Relaxed structures: Fm-3m Al(111) on R-3 MgTiO3(0001)

13 cells of Al(111) on 4 of MgTiO3(0001), with [13-4] along [1-210]; the film is strained by −0.5% and −0.5% in the plane and +0.6% along its normal. The learned potential PET-MAD placed the film on the substrate, for up to three pairs of terminations. DFT then relaxed up to 6 Å on each side of the interface, with the rest of the substrate held and the rest of the film rigid, and the same atoms of each slab alone.

The interface (Al78Mg32O96Ti32), relaxed in r2SCAN+rVV10:
238
Lattice="10.0892 0 0 -5.0446 8.7375 0 0 0 44.8" pbc="T T F"
Mg 2.519 4.367 6.813
Mg 7.564 4.367 6.813
Mg -0.003 8.736 6.813
Mg 5.042 8.736 6.813
O 1.862 0.048 7.142
O 6.906 0.048 7.142
O 4.069 1.589 7.141
O 9.113 1.589 7.141
O 1.63 2.729 7.144
O 6.675 2.729 7.144
O -0.661 4.417 7.142
O 4.384 4.417 7.142
O 1.546 5.957 7.141
O 6.591 5.957 7.141
O -0.892 7.098 7.144
O 4.152 7.098 7.144
Ti -0.003 2.912 7.966
Ti 5.041 2.912 7.966
Ti -2.526 7.28 7.966
Ti 2.519 7.28 7.966
Ti 2.519 1.456 8.475
Ti 7.564 1.456 8.475
Ti -0.003 5.825 8.475
Ti 5.042 5.825 8.475
O 0.847 1.59 9.34
O 5.892 1.59 9.34
O -1.569 2.838 9.339
O 3.476 2.838 9.339
O 0.72 4.308 9.339
O 5.764 4.308 9.339
O -1.675 5.959 9.34
O 3.37 5.959 9.34
O -4.091 7.207 9.339
O 0.954 7.207 9.339
O -1.803 8.677 9.339
O 3.242 8.677 9.339
Mg 0 0.001 10.291
Mg 5.044 0.001 10.291
Mg -2.523 4.369 10.291
Mg 2.522 4.369 10.291
Mg 0 2.913 10.832
Mg 5.044 2.913 10.832
Mg -2.523 7.282 10.832
Mg 2.522 7.282 10.832
O 1.538 0.084 11.756
O 6.583 0.084 11.756
O 4.203 1.29 11.756
O 9.247 1.29 11.756
O 1.826 2.995 11.756
O 6.87 2.995 11.756
O -0.984 4.453 11.756
O 4.061 4.453 11.756
O 1.681 5.659 11.756
O 6.725 5.659 11.756
O -0.697 7.363 11.756
O 4.348 7.363 11.756
Ti 2.522 1.456 12.558
Ti 7.567 1.456 12.558
Ti 0 5.825 12.558
Ti 5.045 5.825 12.558
Ti 0 0 13.172
Ti 5.045 0 13.172
Ti -2.522 4.369 13.172
Ti 2.522 4.369 13.172
O 3.364 0.166 13.974
O 8.409 0.166 13.974
O 0.984 1.372 13.974
O 6.029 1.372 13.974
O 3.219 2.83 13.974
O 8.264 2.83 13.974
O 0.842 4.535 13.974
O 5.886 4.535 13.974
O -1.538 5.741 13.974
O 3.506 5.741 13.974
O 0.697 7.199 13.974
O 5.741 7.199 13.974
Mg 0 2.913 14.87
Mg 5.045 2.913 14.87
Mg -2.522 7.281 14.87
Mg 2.522 7.281 14.87
Mg 2.522 1.456 15.462
Mg 7.567 1.456 15.462
Mg 0 5.825 15.462
Mg 5.045 5.825 15.462
O -0.697 1.538 16.358
O 4.348 1.538 16.358
O 1.538 2.996 16.358
O 6.583 2.996 16.358
O -0.842 4.203 16.358
O 4.203 4.203 16.358
O -3.219 5.907 16.358
O 1.826 5.907 16.358
O -0.984 7.365 16.358
O 4.061 7.365 16.358
O -3.364 8.572 16.358
O 1.681 8.572 16.358
Ti 0 0 17.16
Ti 5.045 0 17.16
Ti -2.522 4.369 17.16
Ti 2.522 4.369 17.16
Ti 0 2.913 17.773
Ti 5.045 2.913 17.773
Ti -2.522 7.281 17.773
Ti 2.522 7.281 17.773
O 0.697 1.374 18.576
O 5.741 1.374 18.576
O -1.68 3.078 18.576
O 3.364 3.078 18.576
O 0.984 4.285 18.576
O 6.029 4.285 18.576
O -1.826 5.743 18.576
O 3.219 5.743 18.576
O -4.203 7.447 18.576
O 0.842 7.447 18.576
O -1.538 8.654 18.576
O 3.506 8.654 18.576
Mg 2.529 1.451 19.479
Mg 7.554 1.452 19.49
Mg 0 5.834 19.474
Mg 5.048 5.831 19.451
Mg 2.525 4.385 20.045
Mg 5.042 0.005 20.088
Mg 7.543 4.367 20.077
Mg 5.058 8.71 20.061
O 9.116 1.534 20.93
O 1.684 2.762 20.941
O -0.687 4.425 20.941
O 4.359 4.422 20.915
O 6.602 5.944 20.941
O 4.171 7.106 20.926
O 1.823 0.095 20.989
O 4.094 1.544 21.029
O 1.554 5.891 20.987
O -0.832 7.111 20.979
O 6.829 0.103 21.064
O 6.708 2.741 21.062
Ti 0.003 2.888 21.663
Ti 5.009 3.021 21.866
Ti 2.545 7.238 21.892
Ti -2.511 7.291 21.859
Ti 5.071 5.888 22.309
Ti 7.561 1.392 22.38
Ti 2.573 1.458 22.355
Ti 0.004 5.832 22.351
O 3.479 2.844 23.148
O 5.726 4.349 23.114
O -1.638 5.96 23.124
O 3.405 5.978 23.109
O -4.066 7.197 23.129
O -1.806 8.709 23.147
O 3.334 8.696 23.108
O -1.501 2.861 23.189
O 0.962 7.147 23.16
O 0.818 1.684 23.253
O 0.685 4.239 23.312
O 6.112 1.584 23.611
Mg 2.606 4.421 23.94
Mg 7.493 4.453 23.885
Mg -0.024 8.631 23.907
Mg -4.989 8.677 23.977
Al -0.084 2.903 24.38
Al 6.327 1.921 25.488
Al 3.763 2.678 26.439
Al 1.846 0.705 26.501
Al 9.196 1.323 26.462
Al -1.533 4.003 26.494
Al 5.824 4.578 26.463
Al 0.327 6.02 26.51
Al -2.406 6.735 26.48
Al 2.251 8.113 26.46
Al 3.015 5.367 26.584
Al 4.959 7.286 26.559
Al -0.458 8.733 26.634
Al 8.047 2.445 28.745
Al 6.151 0.438 28.817
Al 3.396 1.095 28.814
Al 0.686 1.774 28.764
Al 5.356 3.083 28.751
Al 2.621 3.761 28.79
Al -0.051 4.444 28.787
Al -2.806 5.112 28.774
Al 4.581 5.782 28.837
Al 1.853 6.467 28.837
Al -0.861 7.118 28.834
Al -3.579 7.811 28.81
Al 3.792 8.484 28.818
Al 0.3 0.181 31.097
Al 7.673 0.854 31.097
Al 4.956 1.526 31.097
Al 2.24 2.198 31.097
Al -0.476 2.87 31.097
Al 6.896 3.542 31.097
Al 4.18 4.214 31.097
Al 1.464 4.886 31.097
Al -1.252 5.559 31.097
Al 6.12 6.231 31.097
Al 3.404 6.903 31.097
Al 0.688 7.575 31.097
Al -2.029 8.247 31.097
Al 1.852 0.63 33.407
Al 9.225 1.302 33.407
Al 6.508 1.974 33.407
Al 3.792 2.646 33.407
Al 1.076 3.318 33.407
Al -1.641 3.99 33.407
Al 5.732 4.662 33.407
Al 3.016 5.334 33.407
Al 0.3 6.006 33.407
Al -2.417 6.679 33.407
Al 4.956 7.351 33.407
Al 2.24 8.023 33.407
Al -0.476 8.695 33.407
Al 6.124 0.41 35.712
Al 3.407 1.082 35.712
Al 0.691 1.754 35.712
Al 8.064 2.426 35.712
Al 5.348 3.098 35.712
Al 2.631 3.77 35.712
Al -0.085 4.443 35.712
Al -2.801 5.115 35.712
Al 4.572 5.787 35.712
Al 1.855 6.459 35.712
Al -0.861 7.131 35.712
Al -3.577 7.803 35.712
Al 3.795 8.475 35.712
Al 0.301 0.192 38.038
Al 7.674 0.865 38.038
Al 4.957 1.537 38.038
Al 2.241 2.209 38.038
Al -0.475 2.881 38.038
Al 6.898 3.553 38.038
Al 4.181 4.225 38.038
Al 1.465 4.897 38.038
Al -1.251 5.569 38.038
Al 6.122 6.241 38.038
Al 3.405 6.913 38.038
Al 0.689 7.586 38.038
Al -2.027 8.258 38.038

The strained slab of Fm-3m Al(111) alone (Al78), relaxed in r2SCAN+rVV10:
78
Lattice="10.0892 0 0 -5.0446 8.7375 0 0 0 25.6" pbc="T T F"
Al 1.878 0.664 7.036
Al 9.251 1.337 7.036
Al 6.534 2.009 7.036
Al 3.818 2.681 7.036
Al 1.102 3.353 7.036
Al -1.615 4.025 7.036
Al 5.758 4.697 7.036
Al 3.042 5.369 7.036
Al 0.326 6.042 7.036
Al -2.391 6.714 7.036
Al 4.982 7.386 7.036
Al 2.266 8.058 7.036
Al -0.451 8.73 7.036
Al 6.138 0.428 9.367
Al 3.421 1.101 9.367
Al 0.705 1.773 9.367
Al 8.078 2.445 9.367
Al 5.362 3.117 9.367
Al 2.645 3.789 9.367
Al -0.071 4.461 9.367
Al -2.787 5.133 9.367
Al 4.586 5.805 9.367
Al 1.869 6.478 9.367
Al -0.847 7.15 9.367
Al -3.563 7.822 9.367
Al 3.809 8.494 9.367
Al 0.313 0.209 11.644
Al 7.686 0.882 11.644
Al 4.969 1.554 11.644
Al 2.253 2.226 11.644
Al -0.463 2.898 11.644
Al 6.91 3.57 11.644
Al 4.193 4.242 11.644
Al 1.477 4.914 11.644
Al -1.239 5.587 11.644
Al 6.134 6.259 11.644
Al 3.417 6.931 11.644
Al 0.701 7.603 11.644
Al -2.015 8.275 11.644
Al 1.865 0.658 13.954
Al 9.238 1.33 13.954
Al 6.521 2.002 13.954
Al 3.805 2.674 13.954
Al 1.089 3.346 13.954
Al -1.628 4.018 13.954
Al 5.745 4.69 13.954
Al 3.029 5.362 13.954
Al 0.313 6.035 13.954
Al -2.404 6.707 13.954
Al 4.969 7.379 13.954
Al 2.253 8.051 13.954
Al -0.463 8.723 13.954
Al 6.137 0.438 16.259
Al 3.42 1.11 16.259
Al 0.704 1.782 16.259
Al 8.077 2.454 16.259
Al 5.361 3.126 16.259
Al 2.644 3.798 16.259
Al -0.072 4.471 16.259
Al -2.788 5.143 16.259
Al 4.585 5.815 16.259
Al 1.868 6.487 16.259
Al -0.848 7.159 16.259
Al -3.564 7.831 16.259
Al 3.809 8.503 16.259
Al 0.314 0.22 18.585
Al 7.687 0.892 18.585
Al 4.971 1.565 18.585
Al 2.254 2.237 18.585
Al -0.462 2.909 18.585
Al 6.911 3.581 18.585
Al 4.194 4.253 18.585
Al 1.478 4.925 18.585
Al -1.238 5.597 18.585
Al 6.135 6.269 18.585
Al 3.418 6.941 18.585
Al 0.702 7.614 18.585
Al -2.014 8.286 18.585
